Relaxed surfaces of Li4CoSbO6 (C2)

Miller indices refer to the conventional cell with roughly a = 5.2 Å, b = 8.9 Å, c = 5.1 Å, beta = 110.0°. A slab's termination, or an adsorbate's site, needn't be the most stable one. Unless it was free, the lattice is the bulk crystal's, which may come from another functional.

A (001) slab (8 Co, 32 Li, 48 O and 8 Sb atoms), relaxed in r2SCAN+U:
96
Lattice="-10.075 0 0 -5.0375 -8.762 0 0 0 23.8699" pbc="T T F"
Li -7.633 -4.308 6.32
Li -2.594 -4.308 6.32
Li -9.954 -2.734 6.285
Li -4.916 -2.732 6.286
Li -10.878 -7.277 6.441
Li -5.842 -7.278 6.441
O -11.604 -2.931 7.148
O -6.567 -2.93 7.148
O -14.204 -7.19 7.225
O -9.166 -7.19 7.227
O -11.801 -5.735 7.186
O -6.764 -5.735 7.185
O -9.222 -4.386 7.183
O -4.184 -4.385 7.182
O -9.297 -1.384 7.207
O -4.26 -1.382 7.206
O -6.65 -0.02 7.232
O -1.613 -0.021 7.232
Sb -13.407 -8.713 8.163
Sb -8.369 -8.713 8.164
Co -13.401 -5.818 8.276
Co -8.364 -5.818 8.276
Sb -10.862 -4.375 8.312
Sb -5.824 -4.374 8.311
Li -8.339 -2.83 8.345
Li -3.303 -2.831 8.346
Co -5.85 -1.411 8.272
Co -0.812 -1.412 8.272
Li -10.873 -7.319 8.638
Li -5.835 -7.318 8.638
O -7.463 -1.326 9.341
O -2.425 -1.326 9.341
O -12.698 -7.236 9.378
O -7.659 -7.237 9.379
O -9.94 -5.732 9.398
O -4.904 -5.732 9.396
O -12.527 -4.472 9.377
O -7.489 -4.472 9.377
O -10.162 -2.87 9.397
O -5.124 -2.869 9.397
O -9.997 -0.116 9.363
O -4.959 -0.117 9.364
Li -6.718 -2.718 10.648
Li -9.149 -1.476 10.602
Li -4.112 -1.481 10.599
Li -11.776 -8.759 10.671
Li -6.742 -8.76 10.673
Li -9.152 -7.096 10.72
Li -4.116 -7.101 10.719
Li -9.135 -4.375 10.699
Li -4.098 -4.381 10.698
Li -1.676 -2.72 10.651
Li -11.755 -5.861 10.765
Li -6.719 -5.857 10.768
O -10.744 -7.249 11.971
O -5.708 -7.25 11.972
O -8.407 -5.707 12.027
O -3.369 -5.708 12.027
O -10.91 -4.496 12.003
O -5.873 -4.496 12.003
O -8.21 -2.855 11.99
O -3.173 -2.856 11.99
O -5.93 -1.35 11.97
O -0.892 -1.351 11.971
O -8.382 -0.09 11.99
O -3.343 -0.091 11.99
Li -10.034 -2.936 12.735
Li -4.996 -2.936 12.731
Li -12.568 -7.212 13.024
Li -7.531 -7.211 13.021
Sb -15.084 -8.755 13.057
Sb -10.045 -8.755 13.056
Co -10.019 -5.792 13.095
Co -4.982 -5.792 13.096
Co -7.506 -1.436 13.092
Co -2.468 -1.437 13.092
Sb -12.537 -4.332 13.204
Sb -7.5 -4.332 13.204
O -9.22 -4.401 14.134
O -4.182 -4.402 14.135
O -6.706 -2.809 14.145
O -1.667 -2.81 14.145
O -9.303 -7.312 14.221
O -4.267 -7.312 14.223
O -11.609 -5.765 14.16
O -6.572 -5.763 14.16
O -9.108 -1.355 14.181
O -4.071 -1.355 14.182
O -6.649 -0.004 14.183
O -1.613 -0.005 14.185
Li -10.028 -2.897 14.929
Li -4.991 -2.897 14.928
Li -13.275 -8.693 15.05
Li -8.238 -8.692 15.048
Li -10.955 -7.117 15.082
Li -5.919 -7.115 15.083

A (001) slab with H2O added as an adsorbate (8 Co, 2 H, 32 Li, 49 O and 8 Sb atoms), relaxed in r2SCAN+U with the first 30 atoms held:
99
Lattice="-10.075 0 0 -5.0375 -8.762 0 0 0 23.8699" pbc="T T F"
Li -7.633 -4.308 6.32
Li -2.594 -4.308 6.32
Li -9.954 -2.734 6.285
Li -4.916 -2.732 6.286
Li -10.878 -7.277 6.441
Li -5.842 -7.278 6.441
O -11.604 -2.931 7.148
O -6.567 -2.93 7.148
O -14.204 -7.19 7.225
O -9.166 -7.19 7.227
O -11.801 -5.735 7.186
O -6.764 -5.735 7.185
O -9.222 -4.386 7.183
O -4.184 -4.385 7.182
O -9.297 -1.384 7.207
O -4.26 -1.382 7.206
O -6.65 -0.02 7.232
O -1.613 -0.021 7.232
Sb -13.407 -8.713 8.163
Sb -8.369 -8.713 8.164
Co -13.401 -5.818 8.276
Co -8.364 -5.818 8.276
Sb -10.862 -4.375 8.312
Sb -5.824 -4.374 8.311
Li -8.339 -2.83 8.345
Li -3.303 -2.831 8.346
Co -5.85 -1.411 8.272
Co -0.812 -1.412 8.272
Li -10.873 -7.319 8.638
Li -5.835 -7.318 8.638
O -7.463 -1.326 9.339
O -2.424 -1.324 9.343
O -12.697 -7.237 9.378
O -7.659 -7.235 9.379
O -9.941 -5.731 9.398
O -4.905 -5.733 9.399
O -12.528 -4.474 9.376
O -7.489 -4.472 9.377
O -10.165 -2.868 9.399
O -5.122 -2.871 9.395
O -9.998 -0.115 9.364
O -4.96 -0.116 9.363
Li -11.755 -8.759 10.649
Li -6.721 -2.736 10.64
Li -9.164 -1.463 10.606
Li -4.112 -1.476 10.594
Li -6.724 -8.755 10.69
Li -9.148 -7.084 10.718
Li -4.115 -7.114 10.73
Li -9.144 -4.37 10.71
Li -4.083 -4.38 10.675
Li -1.673 -2.708 10.652
Li -11.75 -5.859 10.765
Li -6.721 -5.846 10.772
O -5.92 -1.355 11.936
O -10.744 -7.242 11.953
O -5.7 -7.245 12.011
O -8.409 -5.715 12.044
O -3.386 -5.69 12.02
O -10.911 -4.489 12.003
O -5.893 -4.47 12.011
O -8.224 -2.871 11.971
O -3.162 -2.836 11.985
O -0.88 -1.332 12.001
O -8.395 -0.08 11.978
O -3.331 -0.072 12
Li -10.036 -2.927 12.733
Li -4.981 -2.923 12.699
Sb -10.047 -8.746 13.041
Li -12.561 -7.222 12.999
Li -7.52 -7.208 13.002
Co -7.507 -1.434 13.036
Sb -15.056 -8.748 13.107
Co -10.035 -5.8 13.109
Co -4.994 -5.762 13.1
Co -2.462 -1.424 13.101
Sb -12.541 -4.325 13.194
Sb -7.52 -4.323 13.209
O -11.63 -5.766 14.141
O -9.233 -4.401 14.147
O -4.187 -4.375 14.128
O -1.678 -2.805 14.15
O -6.679 -0.042 14.084
O -6.642 -8.757 14.216
O -9.365 -7.316 14.245
O -4.285 -7.236 14.222
O -6.58 -5.733 14.178
O -6.739 -2.776 14.167
O -9.09 -1.38 14.179
O -4.077 -1.349 14.176
Li -10.071 -2.923 14.926
Li -4.983 -2.885 14.898
Li -8.268 -8.67 15.05
Li -5.975 -7.117 15.08
Li -11.206 -7.201 15.15
H -13.504 -7.399 15.388
Li -7.754 -0.786 15.359
O -12.903 -7.705 16.207
H -13.192 -7.194 16.965

A (001) slab with H2O added as an adsorbate (8 Co, 2 H, 32 Li, 49 O and 8 Sb atoms), relaxed in r2SCAN+U with the first 30 atoms held:
99
Lattice="-10.075 0 0 -5.0375 -8.762 0 0 0 23.8699" pbc="T T F"
Li -7.633 -4.308 6.32
Li -2.594 -4.308 6.32
Li -9.954 -2.734 6.285
Li -4.916 -2.732 6.286
Li -10.878 -7.277 6.441
Li -5.842 -7.278 6.441
O -11.604 -2.931 7.148
O -6.567 -2.93 7.148
O -14.204 -7.19 7.225
O -9.166 -7.19 7.227
O -11.801 -5.735 7.186
O -6.764 -5.735 7.185
O -9.222 -4.386 7.183
O -4.184 -4.385 7.182
O -9.297 -1.384 7.207
O -4.26 -1.382 7.206
O -6.65 -0.02 7.232
O -1.613 -0.021 7.232
Sb -13.407 -8.713 8.163
Sb -8.369 -8.713 8.164
Co -13.401 -5.818 8.276
Co -8.364 -5.818 8.276
Sb -10.862 -4.375 8.312
Sb -5.824 -4.374 8.311
Li -8.339 -2.83 8.345
Li -3.303 -2.831 8.346
Co -5.85 -1.411 8.272
Co -0.812 -1.412 8.272
Li -10.873 -7.319 8.638
Li -5.835 -7.318 8.638
O -7.463 -1.328 9.34
O -2.425 -1.326 9.341
O -12.696 -7.237 9.378
O -7.66 -7.235 9.379
O -9.941 -5.731 9.402
O -4.902 -5.732 9.394
O -12.526 -4.471 9.376
O -7.49 -4.473 9.379
O -10.164 -2.87 9.399
O -5.125 -2.869 9.397
O -9.996 -0.113 9.362
O -4.961 -0.115 9.363
Li -1.682 -2.69 10.639
Li -9.178 -1.463 10.625
Li -4.126 -1.467 10.591
Li -6.734 -8.751 10.688
Li -9.136 -7.117 10.74
Li -4.123 -7.132 10.697
Li -9.129 -4.384 10.712
Li -4.072 -4.37 10.667
Li -6.738 -2.736 10.651
Li -6.744 -0.02 10.673
Li -11.739 -5.869 10.755
Li -6.725 -5.867 10.765
O -5.71 -7.251 11.939
O -10.734 -7.239 11.989
O -3.352 -5.7 11.991
O -10.898 -4.512 12.022
O -5.891 -4.485 11.982
O -8.216 -2.864 12.022
O -3.202 -2.89 11.983
O -0.874 -1.359 11.963
O -5.933 -1.345 11.971
O -8.394 -0.098 11.996
O -3.349 -0.104 11.969
O -8.411 -5.716 12.073
Li -10.035 -2.937 12.722
Li -5.032 -2.922 12.669
Li -12.568 -7.251 12.966
Co -4.986 -5.809 13.017
Sb -10.03 -8.756 13.06
Sb -15.095 -8.739 13.09
Li -7.475 -7.206 13.13
Co -10.007 -5.802 13.132
Co -7.507 -1.423 13.111
Co -2.462 -1.446 13.071
Sb -12.537 -4.334 13.172
Sb -7.487 -4.334 13.233
O -4.233 -7.247 14.128
O -1.67 -2.831 14.135
O -1.642 -0.073 14.107
O -9.301 -7.306 14.231
O -11.647 -5.768 14.202
O -6.507 -5.769 14.172
O -4.172 -4.466 14.184
O -9.207 -4.406 14.174
O -6.682 -2.804 14.155
O -9.086 -1.298 14.228
O -4.044 -1.332 14.191
O -6.646 -0.004 14.169
Li -10.011 -2.852 14.923
Li -4.96 -2.827 14.882
Li -8.155 -8.611 15.077
Li -13.257 -8.535 15.142
Li -10.953 -7.229 15.121
Li -4.933 -5.926 15.263
H -12.421 -6.103 15.495
O -12.71 -6.645 16.323
H -12.38 -6.157 17.082

A (001) slab with H2O added as an adsorbate (8 Co, 2 H, 32 Li, 49 O and 8 Sb atoms), relaxed in r2SCAN+U with the first 30 atoms held:
99
Lattice="-10.075 0 0 -5.0375 -8.762 0 0 0 23.8699" pbc="T T F"
Li -7.633 -4.308 6.32
Li -2.594 -4.308 6.32
Li -9.954 -2.734 6.285
Li -4.916 -2.732 6.286
Li -10.878 -7.277 6.441
Li -5.842 -7.278 6.441
O -11.604 -2.931 7.148
O -6.567 -2.93 7.148
O -14.204 -7.19 7.225
O -9.166 -7.19 7.227
O -11.801 -5.735 7.186
O -6.764 -5.735 7.185
O -9.222 -4.386 7.183
O -4.184 -4.385 7.182
O -9.297 -1.384 7.207
O -4.26 -1.382 7.206
O -6.65 -0.02 7.232
O -1.613 -0.021 7.232
Sb -13.407 -8.713 8.163
Sb -8.369 -8.713 8.164
Co -13.401 -5.818 8.276
Co -8.364 -5.818 8.276
Sb -10.862 -4.375 8.312
Sb -5.824 -4.374 8.311
Li -8.339 -2.83 8.345
Li -3.303 -2.831 8.346
Co -5.85 -1.411 8.272
Co -0.812 -1.412 8.272
Li -10.873 -7.319 8.638
Li -5.835 -7.318 8.638
O -7.464 -1.327 9.338
O -2.424 -1.325 9.343
O -12.698 -7.237 9.378
O -7.66 -7.235 9.379
O -9.94 -5.731 9.398
O -4.905 -5.732 9.399
O -12.527 -4.473 9.377
O -7.488 -4.472 9.378
O -10.165 -2.868 9.398
O -5.122 -2.871 9.395
O -9.999 -0.115 9.363
O -4.96 -0.115 9.363
Li -6.722 -2.741 10.639
Li -9.169 -1.469 10.6
Li -4.115 -1.479 10.594
Li -6.722 -8.76 10.692
Li -9.15 -7.09 10.719
Li -4.12 -7.119 10.729
Li -9.136 -4.379 10.709
Li -4.076 -4.386 10.678
Li -1.676 -2.713 10.654
Li -6.719 -0.001 10.65
Li -11.75 -5.865 10.766
Li -6.721 -5.853 10.775
O -5.919 -1.365 11.932
O -10.746 -7.251 11.954
O -5.704 -7.257 12.009
O -8.409 -5.722 12.046
O -3.386 -5.703 12.021
O -10.91 -4.5 12.006
O -5.894 -4.479 12.019
O -8.223 -2.886 11.97
O -3.162 -2.849 11.987
O -0.879 -1.338 12.001
O -8.399 -0.091 11.972
O -3.332 -0.085 11.997
Li -10.038 -2.936 12.728
Li -4.981 -2.93 12.697
Sb -10.048 -8.756 13.039
Li -12.57 -7.235 13.006
Li -7.525 -7.218 13.012
Co -7.511 -1.444 13.027
Sb -15.056 -8.756 13.111
Co -10.035 -5.81 13.112
Co -4.994 -5.776 13.101
Co -2.463 -1.435 13.101
Sb -12.539 -4.34 13.197
Sb -7.52 -4.332 13.215
O -11.63 -5.782 14.148
O -4.186 -4.388 14.129
O -6.681 -0.056 14.08
O -9.37 -7.328 14.245
O -4.283 -7.248 14.226
O -6.578 -5.743 14.182
O -9.233 -4.41 14.151
O -6.749 -2.776 14.18
O -1.681 -2.816 14.15
O -9.09 -1.395 14.169
O -4.078 -1.359 14.174
O -1.606 -0.006 14.216
Li -10.073 -2.928 14.922
Li -4.975 -2.899 14.896
Li -8.27 -8.679 15.049
Li -5.97 -7.127 15.085
Li -11.218 -7.219 15.158
Li -7.698 -0.908 15.345
H -13.514 -7.492 15.397
O -12.926 -7.808 16.218
H -13.256 -7.327 16.979
